Relaxed structures from a DFT study of these cases:
- an O vacancy near the interface of amorphous HfO2 on amorphous InGa3Zn2O8
- an O vacancy with added 2 H near the interface of amorphous HfO2 on amorphous InGa3Zn2O8

They can include metastable forms and reference structures, such as a clean host or a free molecule. Learned potentials proposed many of the starting structures, and made any amorphous part.

A periodic cell (Ga30H2Hf40In10O159Zn20, charge +2), relaxed in r2SCAN:
261
Lattice="11 0 0 0 11 0 0 0 25.96" pbc="T T T"
O 5.104 3.466 0.204
O 6.252 8.518 0.173
O 0.463 1.347 0.394
Ga 1.737 9.297 0.618
O 8.512 10.426 0.619
O 4.26 0.058 0.682
Ga 0.633 4.496 0.719
O 4.355 5.954 0.687
O 3.444 8.558 0.875
O 10.245 5.848 0.982
O 0.108 8.311 1.044
Zn 4.434 1.923 1.075
In 9.427 2.338 1.234
Zn 7.119 1.028 1.465
O 1.745 5.644 1.746
O 7.077 5.607 1.677
Zn 6.854 7.697 1.881
Ga 4.589 9.769 2.034
O 1.25 10.373 2.048
Zn 5.581 4.266 2.098
In 9.866 9.804 2.119
Ga 1.09 1.271 2.216
O 2.867 2.007 2.243
O 0.471 3.303 2.238
Ga 0.521 6.919 2.395
O 8.7 7.85 2.39
In 3.46 6.681 2.533
O 6.349 10.482 2.47
O 10.119 0.914 2.642
O 5.849 2.219 2.646
Ga 8.758 5.685 2.631
Zn 2.496 3.8 2.827
O 8.942 3.794 2.875
O 5.157 7.965 2.925
O 1.849 8.011 3.082
O 4.151 4.773 3.344
O 10.473 5.989 3.595
O 3.71 10.365 3.557
Zn 4.176 1.339 3.72
Zn 7.535 2.734 3.786
Ga 1.896 9.825 3.793
Ga 10.885 4.148 3.869
O 1.272 0.714 4.22
O 10.018 9.666 4.191
Ga 6.711 10.6 4.248
O 8.016 6.128 4.324
O 1.66 4.286 4.565
In 8.877 7.987 4.641
In 10.11 0.771 4.755
Ga 5.398 7.816 4.771
O 7.955 0.876 4.934
O 3.352 6.676 4.891
O 6.949 8.911 4.908
O 10.247 2.946 5.119
O 6.569 3.624 5.114
O 3.637 2.445 5.194
Ga 3.338 4.801 5.207
O 5.561 0.33 5.545
Ga 7.18 5.211 5.64
O 1.641 9.231 5.557
O 5.83 6.411 5.819
In 1.968 1.504 6.028
Ga 2.654 7.832 6.099
Zn 5.137 2.978 6.258
O 4.436 8.607 6.295
O 9.707 7.985 6.545
O 10.953 0.428 6.694
Zn 0.051 9.372 6.695
Ga 7.128 0.691 6.767
Ga 10.532 3.523 6.845
Ga 4.615 10.354 6.817
O 4.049 4.534 6.921
O 10.611 5.298 7.194
O 3.038 0.134 7.317
O 1.216 2.919 7.322
O 8.009 5.176 7.298
O 6.401 2.22 7.512
Zn 5.609 7.299 7.458
Ga 9.186 6.615 7.645
O 2.022 7.392 7.746
O 8.456 10.75 7.732
O 9.334 2.501 7.797
O 6.012 10.488 8.022
Ga 9.933 0.777 8.244
O 7.412 7.614 8.233
Zn 0.967 5.836 8.342
In 7.731 3.563 8.663
O 0.483 9.776 8.661
Ga 4.204 4.666 8.815
Ga 7.534 9.403 8.762
Ga 2.247 10.375 8.83
O 4.555 6.663 8.934
Zn 5.47 1.536 9.1
Zn 1.784 2.663 9.057
O 3.817 2.838 9.169
O 10.242 6.888 9.261
Ga 2.876 7.408 9.444
O 3.547 9.208 9.454
O 6.039 4.604 9.556
O 2.405 5.435 9.634
O 1.983 0.779 9.956
Ga 10.774 8.685 9.999
O 9.924 0.996 10.108
O 7.158 2.04 10.088
In 6.378 6.634 10.13
O 8.981 9.329 10.1
O 6.419 8.93 10.347
O 8.867 4.167 10.498
O 4.861 0.601 10.626
O 1.426 7.862 10.61
Ga 9.569 5.878 10.717
Ga 4.812 9.806 10.743
O 1.152 3.123 10.794
Ga 8.289 0.917 11.002
Zn 0.531 0.436 11.14
In 3.413 1.962 11.165
O 8.153 6.886 11.176
Ga 1.884 4.784 11.438
Zn 7.244 3.474 11.553
Ga 7.941 8.828 11.622
O 3.595 3.999 11.693
O 0.014 5.335 11.693
O 5.155 6.693 11.836
O 0.134 9.602 11.841
In 10.281 3.114 11.974
O 7.641 10.679 12.188
O 4.473 9.302 12.431
O 8.373 2.075 12.501
Ga 4.785 5.076 12.489
Ga 1.192 8.052 12.49
O 2.148 6.348 12.831
O 2.951 0.948 12.927
O 0.072 1.292 12.851
O 6.27 4.128 12.996
Zn 5.728 8.021 13.201
O 1.366 3.79 13.315
O 7.61 8.282 13.332
O 10.623 7.43 13.393
Zn 10.435 10.367 13.458
Zn 3.438 10.192 13.688
O 9.761 4.173 13.779
Hf 0.267 5.537 13.851
Hf 1.673 2.012 14.012
Hf 7.464 0.783 14.051
O 2.128 8.62 14.097
O 4.317 5.261 14.336
Zn 8.956 7.519 14.462
O 5.809 2.012 14.663
Hf 3.195 6.92 14.702
O 8.954 10.641 14.696
Hf 5.693 3.991 15.026
O 4.944 7.935 14.976
O 0.527 10.645 15.072
O 8.559 2.113 15.293
O 6.121 10.586 15.267
O 3.186 2.549 15.409
O 1.691 5.654 15.361
O 7.295 5.024 15.618
O 10.074 5.954 15.59
O 3.289 10.595 15.596
O 0.582 2.071 15.717
Hf 9.126 4.088 15.742
Hf 10.016 0.811 16.04
Hf 4.638 0.994 16.029
O 7.963 7.906 16.083
Hf 1.594 9.431 16.223
Hf 6.169 8.825 16.414
O 2.759 7.659 16.619
O 0.03 8.072 16.713
O 10.987 4.069 16.947
Hf 1.901 3.025 17.038
O 5.413 3.906 17.06
Hf 0.698 6.173 17.053
O 10.151 10.336 17.448
O 5.532 7.067 17.545
O 5.893 1.13 17.584
O 8.503 4.195 17.691
Hf 9.141 8.464 17.658
O 9.574 1.77 17.819
O 3.476 1.867 17.814
Hf 6.889 5.502 17.781
O 7.515 9.687 17.877
O 2.192 4.794 17.995
O 4.981 9.556 18.027
O 2.123 10.046 18.044
O 1.074 1.905 18.543
Hf 3.769 7.905 18.463
O 8.294 6.794 18.601
Hf 5.224 2.761 18.785
Hf 10.165 3.575 18.819
O 10.809 5.696 18.885
O 1.703 7.406 18.939
Hf 10.012 0.347 19.203
Hf 6.364 10.873 19.169
Hf 2.57 0.616 19.261
O 6.266 4.557 19.472
O 10.151 8.445 19.495
O 3.874 6.229 19.645
O 6.888 1.986 19.7
O 4.52 0.867 19.927
Hf 1.784 5.54 19.911
O 8.346 10.732 20.106
O 8.953 4.511 20.181
O 0.717 10.794 20.196
O 3.271 9.07 20.254
O 9.854 2.031 20.352
O 0.732 3.861 20.401
Hf 9.475 6.506 20.379
Hf 0.996 8.736 20.362
O 4.176 3.443 20.47
Hf 7.502 3.426 20.955
O 6.146 9.785 20.978
O 2.288 1.604 21.165
O 0.44 6.822 21.223
O 7.989 7.662 21.216
Hf 4.643 5.317 21.315
Hf 0.441 2.217 21.545
O 2.641 5.651 21.791
Hf 8.165 9.59 21.779
Hf 4.49 9.146 21.872
O 6.553 4.888 22.014
O 5.242 7.214 21.996
O 10.196 9.354 22.026
Hf 4.051 2.072 22.059
O 6.138 2.126 22.254
O 9.075 5.729 22.36
O 1.812 8.779 22.357
O 4.248 0.075 22.605
O 8.674 2.897 22.642
Hf 7.229 6.626 22.881
O 4.182 3.944 23.056
Hf 1.563 6.771 23.113
O 0.434 0.827 23.245
O 0.339 3.398 23.152
O 8.172 0.049 23.332
O 7.221 8.622 23.449
Hf 0.426 9.814 23.512
Hf 7.293 1.777 23.713
Hf 9.608 4.375 23.786
O 4.304 9.028 24.017
O 3.091 1.781 24.148
O 0.104 5.811 24.184
O 3.101 6.399 24.358
O 5.797 6.064 24.459
O 0.866 8.09 24.593
Hf 3.873 10.935 24.649
Hf 1.114 2.167 24.721
O 8.497 6.267 24.72
O 9.627 9.214 24.761
O 6.144 0.482 24.902
O 7.71 3.566 24.898
Hf 3.89 4.53 24.971
Hf 7.36 9.848 25.035
O 1.939 10.374 25.04
Hf 4.593 7.494 25.345
Hf 10.211 7.172 25.407
H 9.599 9.837 25.539
O 10.392 3.523 25.554
O 2.069 3.86 25.566
H 7.795 3.143 25.789
Zn 7.031 5.361 25.759

A periodic cell (Ga30H2Hf40In10O159Zn20, charge +4), relaxed in HSE06:
261
Lattice="11 0 0 0 11 0 0 0 25.96" pbc="T T T"
O 8.022 7.953 -0.001
H 7.798 3.327 0.193
O 5.67 8.826 0.358
Ga 1.482 9.363 0.439
O 8.331 10.899 0.497
O 4.011 0.041 0.581
O 0.674 1.439 0.558
O 4.415 5.746 0.725
Zn 4.671 1.852 0.846
O 3.075 8.442 0.8
O 9.782 6.19 1.036
O 10.801 8.502 0.953
O 1.613 5.862 1.273
In 10.171 2.662 1.423
O 7.121 5.872 1.694
Zn 7.379 0.948 1.797
Zn 6.869 7.939 1.826
Ga 4.46 9.676 1.822
O 6.158 2.682 1.974
In 9.735 10.061 1.951
O 1.084 10.407 1.979
Zn 5.593 4.766 2.084
Ga 0.283 6.828 2.11
Ga 1.595 1.226 2.255
O 3.33 1.878 2.308
O 8.758 3.672 2.504
In 3.239 6.668 2.492
Ga 8.805 5.492 2.561
O 9.329 1.069 2.672
O 0.829 3.013 2.684
O 5.911 10.968 2.737
O 5.064 7.918 2.849
H 6.024 2.619 2.931
O 8.03 9.132 2.868
O 1.532 7.808 3.039
O 4.19 4.89 3.43
O 10.557 5.729 3.447
O 3.423 9.992 3.381
Zn 2.985 3.303 3.522
Ga 1.541 9.576 3.713
Zn 4.246 0.671 3.863
Ga 0.353 4.194 4.038
O 10.377 9.586 4.005
O 1.254 0.703 4.162
Zn 8.328 2.754 4.197
O 8.131 6.222 4.185
Ga 6.884 10.349 4.189
In 8.86 8.139 4.627
In 10.191 0.625 4.685
Ga 5.239 7.816 4.703
O 6.708 3.563 4.82
O 1.973 4.391 4.849
O 3.334 6.941 4.832
O 8.068 0.663 5.031
O 10.187 3.054 5.036
O 3.704 2.086 5.078
O 6.839 8.767 5.132
Ga 3.639 5.188 5.314
Ga 7.19 5.22 5.426
O 5.621 0.154 5.526
O 5.691 6.257 5.62
O 1.611 9.29 5.583
Zn 5.217 2.866 6.039
In 2.001 1.287 6.06
Ga 2.657 7.975 6.185
O 4.463 8.545 6.403
O 9.721 7.944 6.475
O 10.941 0.376 6.654
Ga 7.162 0.579 6.765
Ga 10.553 3.459 6.84
Zn 0.055 9.316 6.778
O 4.214 4.413 6.869
Ga 4.704 10.285 6.883
O 7.978 5.153 7.108
O 10.61 5.224 7.216
O 1.203 2.756 7.266
Zn 5.714 7.174 7.345
O 3.099 0.036 7.365
O 6.431 2.173 7.392
Ga 9.182 6.562 7.576
O 9.306 2.448 7.712
O 8.503 10.647 7.728
O 2.036 7.36 7.759
O 6.073 10.479 8.078
Ga 9.919 0.744 8.215
O 7.44 7.552 8.197
Zn 0.933 5.851 8.382
In 7.737 3.551 8.572
O 0.532 9.752 8.68
Ga 4.283 4.625 8.783
Ga 7.584 9.335 8.773
O 4.595 6.594 8.85
Ga 2.295 10.333 8.902
Zn 1.817 2.652 9.028
Zn 5.495 1.541 9.052
O 3.84 2.835 9.16
O 10.235 6.865 9.21
O 6.105 4.587 9.525
Ga 2.913 7.348 9.453
O 3.575 9.145 9.501
O 2.422 5.423 9.632
O 2.012 0.775 9.964
O 7.177 2.041 10.017
Ga 10.807 8.666 10.015
O 9.909 0.958 10.06
In 6.37 6.623 10.129
O 9.019 9.265 10.106
O 6.456 8.901 10.337
O 8.881 4.162 10.418
O 4.871 0.592 10.581
O 1.427 7.826 10.616
O 1.089 3.134 10.725
Ga 9.563 5.868 10.676
Ga 4.863 9.8 10.735
Ga 8.293 0.952 10.989
Zn 0.515 0.465 11.11
In 3.44 1.934 11.165
O 8.146 6.862 11.152
Ga 1.859 4.734 11.415
Zn 7.236 3.515 11.466
Ga 7.967 8.825 11.62
O 3.577 3.966 11.692
O 10.993 5.337 11.695
O 5.113 6.676 11.798
O 0.177 9.615 11.857
In 10.265 3.158 11.995
O 7.704 10.695 12.184
O 4.529 9.327 12.424
O 8.355 2.128 12.47
Ga 4.744 5.069 12.484
Ga 1.197 8.053 12.498
O 0.042 1.323 12.812
O 2.921 0.959 12.92
O 6.284 4.177 12.945
O 2.157 6.353 12.861
Zn 5.729 8 13.177
O 1.345 3.777 13.271
O 7.609 8.269 13.307
O 10.638 7.426 13.397
Zn 10.485 10.432 13.467
Zn 3.465 10.211 13.651
O 9.769 4.195 13.841
Hf 0.287 5.542 13.853
Hf 1.625 1.999 14.019
Hf 7.488 0.814 14.055
O 2.136 8.642 14.109
O 4.36 5.267 14.347
Zn 8.955 7.508 14.433
O 5.819 2.065 14.655
Hf 3.202 6.916 14.704
O 9.011 10.719 14.715
Hf 5.815 4.048 14.973
O 4.942 7.948 14.962
O 0.61 10.821 15.091
O 6.15 10.639 15.241
O 8.536 2.168 15.338
O 3.114 2.509 15.409
O 1.71 5.631 15.377
O 10.122 5.99 15.618
O 3.369 10.592 15.572
O 0.482 2.255 15.696
O 7.379 5.072 15.657
Hf 9.204 4.118 15.82
Hf 4.641 1.052 16.01
O 7.97 7.975 16.047
Hf 10.02 0.907 16.075
Hf 1.653 9.497 16.175
Hf 6.164 8.871 16.38
O 2.728 7.663 16.618
O 0.055 8.171 16.666
Hf 1.89 3.115 17.031
O 5.482 3.961 17.032
O 10.987 4.146 17.048
Hf 0.74 6.26 17.043
O 5.535 7.112 17.522
O 10.148 10.444 17.486
O 5.9 1.162 17.579
Hf 9.162 8.588 17.561
O 3.505 1.942 17.795
O 8.528 4.314 17.813
Hf 6.848 5.544 17.765
O 7.534 9.784 17.811
O 9.58 1.87 17.89
O 2.187 4.873 18.007
O 5.008 9.577 18.019
O 2.217 10.084 18.003
Hf 3.752 7.961 18.448
O 1.099 2.005 18.535
O 8.241 6.939 18.581
Hf 5.282 2.796 18.749
Hf 10.165 3.671 18.907
O 10.824 5.76 18.886
O 1.678 7.474 18.964
Hf 6.384 10.875 19.141
Hf 2.57 0.692 19.2
Hf 9.962 0.428 19.257
O 10.149 8.502 19.413
O 6.224 4.624 19.498
O 3.866 6.25 19.568
O 6.91 2.043 19.741
O 4.541 0.881 19.948
Hf 1.787 5.624 19.919
O 8.308 10.773 20.141
O 0.745 10.862 20.062
Hf 9.47 6.662 20.165
O 3.286 9.043 20.284
O 4.12 3.403 20.352
O 0.753 3.931 20.448
Hf 0.962 8.841 20.372
O 9.819 2.124 20.468
O 9.014 4.672 20.463
O 6.237 9.617 20.842
Hf 7.599 3.357 21.106
Hf 4.71 5.226 21.118
O 2.286 1.578 21.152
O 0.348 6.856 21.273
Hf 0.494 2.29 21.585
O 8.341 7.544 21.624
O 2.699 5.844 21.764
Hf 4.582 9.079 21.812
O 10.212 9.628 21.78
Hf 4.139 1.947 21.917
O 5.236 7.11 21.897
Hf 8.155 9.68 21.881
O 6.641 4.941 21.99
O 6.185 2.197 22.336
O 1.653 8.837 22.345
O 4.402 10.95 22.511
O 4.212 3.959 22.826
O 8.583 3.034 22.922
Hf 6.969 6.72 22.871
Hf 1.552 6.889 23.058
O 0.337 0.898 23.245
O 0.441 3.37 23.275
O 6.822 8.73 23.344
O 8.023 0.117 23.356
Hf 0.228 9.885 23.481
O 3.176 1.604 23.911
O 4.008 8.793 23.917
Hf 7.08 1.806 24.021
Hf 9.729 4.171 24.146
O 8.55 5.899 24.234
O 0.139 5.838 24.282
O 9.466 9.2 24.332
O 5.733 6.133 24.53
O 2.873 6.181 24.529
Hf 3.914 10.786 24.527
O 0.793 8.189 24.633
Hf 1.341 1.973 24.721
Hf 4.304 4.401 24.723
O 5.971 0.265 24.825
O 1.79 10.564 24.951
Hf 7.436 9.74 25.053
O 5.541 2.936 25.266
Hf 9.931 7.426 25.318
O 2.534 3.637 25.368
Hf 4.315 7.469 25.444
O 8.358 2.954 25.461
O 10.893 3.733 25.721
Ga 1.371 5.042 25.657
Zn 7.268 6.09 25.787

A periodic cell (Ga30H2Hf40In10O159Zn20, charge +3, net moment 1 μB), relaxed in HSE06:
261
Lattice="11 0 0 0 11 0 0 0 25.96" pbc="T T T"
H 8.07 3.527 0.24
O 1.08 1.483 0.494
O 5.768 8.743 0.537
Ga 1.709 9.379 0.524
O 4.391 5.674 0.589
O 3.981 10.879 0.649
O 0.143 8.315 0.661
O 9.775 5.98 0.761
Zn 4.803 1.701 0.894
O 3.157 8.295 0.935
O 8.044 10.044 1.144
Zn 8.01 0.987 1.172
In 10.336 2.704 1.426
O 1.589 5.887 1.478
Zn 7.386 8.012 1.546
O 7.146 5.965 1.661
Ga 4.535 9.513 1.928
Ga 0.046 6.861 2.039
In 9.965 9.811 1.973
O 1.087 10.376 1.962
O 6.469 1.785 2.083
Ga 1.704 1.212 2.225
O 8.658 3.622 2.281
Zn 5.42 5.567 2.269
O 9.643 0.952 2.383
O 3.462 1.826 2.381
H 6.152 0.905 2.501
Ga 8.768 5.472 2.531
O 9.176 7.841 2.502
O 0.95 2.999 2.674
In 2.936 6.875 2.776
O 4.951 7.694 2.918
O 5.703 10.682 3.039
O 1.157 7.875 3.204
O 10.519 5.572 3.335
O 3.314 9.811 3.429
Zn 7.479 2.733 3.541
O 4.096 4.988 3.502
Zn 3.096 3.291 3.563
Ga 1.438 9.637 3.811
Zn 4.056 0.538 3.892
Ga 0.405 4.156 4.038
O 1.272 0.67 4.124
O 10.211 9.757 4.117
O 8.131 5.998 4.276
In 10.138 0.865 4.532
Ga 6.81 10.522 4.471
In 9.035 7.918 4.563
Ga 5.355 7.841 4.701
O 7.044 8.743 4.694
O 8.019 0.924 4.858
O 6.512 3.523 4.95
O 1.992 4.323 4.911
O 10.303 3.007 5.012
O 3.194 6.977 4.963
O 3.649 1.925 5.166
Ga 3.573 5.239 5.385
Ga 7.128 5.131 5.503
O 5.684 6.302 5.659
O 1.595 9.396 5.679
O 5.858 0.189 5.912
In 1.903 1.164 6.107
Zn 5.037 2.846 6.156
Ga 2.708 8.124 6.274
O 4.574 8.644 6.363
O 9.754 7.852 6.464
O 10.81 0.364 6.575
Ga 7.451 1.075 6.716
Zn 10.941 9.352 6.709
Ga 10.466 3.382 6.812
O 4.15 4.468 6.94
Ga 4.795 10.328 7.129
O 7.875 5.178 7.21
O 1.063 2.616 7.338
O 10.508 5.116 7.342
Zn 5.684 7.143 7.403
O 3.094 10.991 7.42
O 6.322 2.292 7.515
O 9.068 2.32 7.521
Ga 9.107 6.57 7.622
O 8.332 10.729 7.708
O 2.038 7.414 7.796
Ga 9.892 0.665 8.198
O 7.412 7.627 8.181
Zn 0.904 5.885 8.338
In 7.687 3.601 8.641
O 5.843 10.409 8.592
O 0.43 9.813 8.661
Ga 7.476 9.395 8.824
Ga 4.23 4.638 8.865
O 4.572 6.62 8.905
Ga 2.226 10.316 8.931
Zn 1.789 2.649 9.047
Zn 5.487 1.515 9.167
O 3.794 2.838 9.187
O 10.2 6.899 9.207
Ga 2.878 7.363 9.504
O 6.048 4.607 9.642
O 2.388 5.445 9.639
O 3.503 9.154 9.565
O 1.98 0.763 9.986
O 9.896 1.01 10.014
O 7.187 2.057 10.044
Ga 10.738 8.696 10.003
O 8.958 9.327 10.087
In 6.328 6.64 10.219
O 8.87 4.172 10.405
O 6.441 8.824 10.459
O 1.351 7.849 10.612
Ga 9.558 5.875 10.672
Ga 4.887 9.871 10.676
O 4.878 0.685 10.782
O 1.101 3.137 10.758
Ga 8.306 0.967 11.001
Zn 0.478 0.473 11.114
In 3.358 1.966 11.21
O 8.158 6.873 11.166
Ga 1.845 4.761 11.435
Zn 7.205 3.52 11.489
Ga 7.968 8.835 11.649
O 3.555 3.992 11.704
O 10.969 5.327 11.694
O 0.085 9.622 11.848
O 5.059 6.671 11.865
In 10.252 3.18 12.018
O 7.737 10.708 12.198
O 4.51 9.352 12.372
O 8.332 2.15 12.479
Ga 4.729 5.052 12.532
Ga 1.14 8.063 12.487
O 10.964 1.325 12.794
O 2.122 6.34 12.824
O 2.812 0.956 12.927
O 6.279 4.18 12.975
Zn 5.702 8.057 13.157
O 1.294 3.75 13.3
O 7.594 8.275 13.331
O 10.605 7.415 13.394
Zn 10.391 10.46 13.452
Zn 3.464 10.237 13.598
O 9.724 4.217 13.847
Hf 0.27 5.535 13.857
Hf 7.439 0.853 14.063
Hf 1.536 1.956 14.065
O 2.106 8.646 14.054
O 4.338 5.247 14.389
Zn 8.936 7.486 14.444
O 5.74 2.078 14.693
Hf 3.198 6.932 14.667
O 8.954 10.746 14.729
O 4.936 7.955 14.945
Hf 5.824 4.061 15.012
O 0.577 10.898 15.053
O 6.132 10.662 15.223
O 8.457 2.191 15.35
O 1.698 5.672 15.345
O 3 2.422 15.476
O 3.349 10.578 15.513
O 10.13 5.973 15.63
O 0.347 2.323 15.702
O 7.395 5.096 15.653
Hf 9.211 4.11 15.843
Hf 9.954 0.93 16.092
Hf 4.605 1.027 16.061
O 7.993 7.978 16.059
Hf 1.617 9.513 16.098
Hf 6.187 8.902 16.341
O 2.723 7.688 16.565
O 0.037 8.18 16.642
O 5.473 4.02 17.043
Hf 0.738 6.271 17.019
Hf 1.835 3.032 17.105
O 10.991 4.155 17.108
O 5.535 7.2 17.515
O 10.139 10.468 17.482
O 5.941 1.236 17.58
Hf 9.166 8.613 17.586
O 8.5 4.362 17.813
Hf 6.843 5.611 17.764
O 7.516 9.78 17.798
O 3.515 1.924 17.852
O 9.55 1.906 17.897
O 4.978 9.706 17.89
O 2.173 10.098 17.887
O 2.227 4.857 17.967
Hf 3.751 8.069 18.364
O 1.075 1.801 18.514
O 8.261 6.975 18.585
Hf 5.295 2.848 18.769
Hf 10.1 3.719 18.931
O 10.82 5.821 18.864
O 1.712 7.518 18.921
Hf 6.396 10.928 19.134
Hf 10.059 0.463 19.25
Hf 2.664 0.556 19.242
O 10.19 8.562 19.444
O 6.186 4.735 19.473
O 3.876 6.42 19.599
O 6.936 2.147 19.771
Hf 1.819 5.622 19.843
O 4.623 0.95 19.962
O 3.278 9.393 20.055
O 0.793 10.819 20.14
O 8.323 10.837 20.073
Hf 9.485 6.733 20.179
O 0.785 3.914 20.287
O 4.166 3.458 20.384
Hf 1.08 8.815 20.361
O 9.861 2.145 20.467
O 9.026 4.72 20.494
O 6.139 9.698 20.826
O 2.353 1.606 21.117
Hf 4.732 5.303 21.117
Hf 7.613 3.403 21.176
O 0.386 6.873 21.202
Hf 0.566 2.33 21.532
O 8.253 7.685 21.489
O 2.68 5.64 21.692
Hf 4.384 9.097 21.813
Hf 8.059 9.781 21.818
Hf 4.168 2.006 21.945
O 10.122 9.748 21.942
O 6.666 5.014 21.974
O 5.211 7.192 21.951
O 2.238 8.541 22.114
O 6.214 2.203 22.404
O 4.333 10.967 22.52
O 8.627 3.003 22.928
O 4.306 4.001 22.867
Hf 1.593 6.815 22.94
Hf 7.024 6.805 22.877
O 0.524 3.581 23.081
O 0.436 1.058 23.263
O 8.044 0.17 23.421
O 6.951 8.809 23.36
Hf 10.995 10.103 23.663
O 8.791 6.036 23.827
O 0.29 8.119 23.814
O 3.198 1.673 23.953
Hf 9.812 4.26 24.02
O 4.229 8.867 24.024
Hf 7.109 1.898 24.105
O 0.332 5.784 24.505
O 5.831 6.092 24.511
O 2.915 6.42 24.526
Hf 3.908 10.821 24.557
Hf 1.363 2.258 24.684
Hf 4.424 4.382 24.793
O 1.841 10.217 24.85
O 5.998 0.279 24.896
O 9.552 9.623 24.902
Hf 7.466 9.779 25.074
Hf 9.93 7.391 25.174
O 7.981 3.796 25.271
O 2.527 3.858 25.342
O 5.493 2.836 25.362
O 10.633 3.269 25.475
Hf 4.501 7.474 25.484
O 7.964 7.741 25.556
Ga 1.734 5.463 25.716
Zn 7.439 5.73 25.709
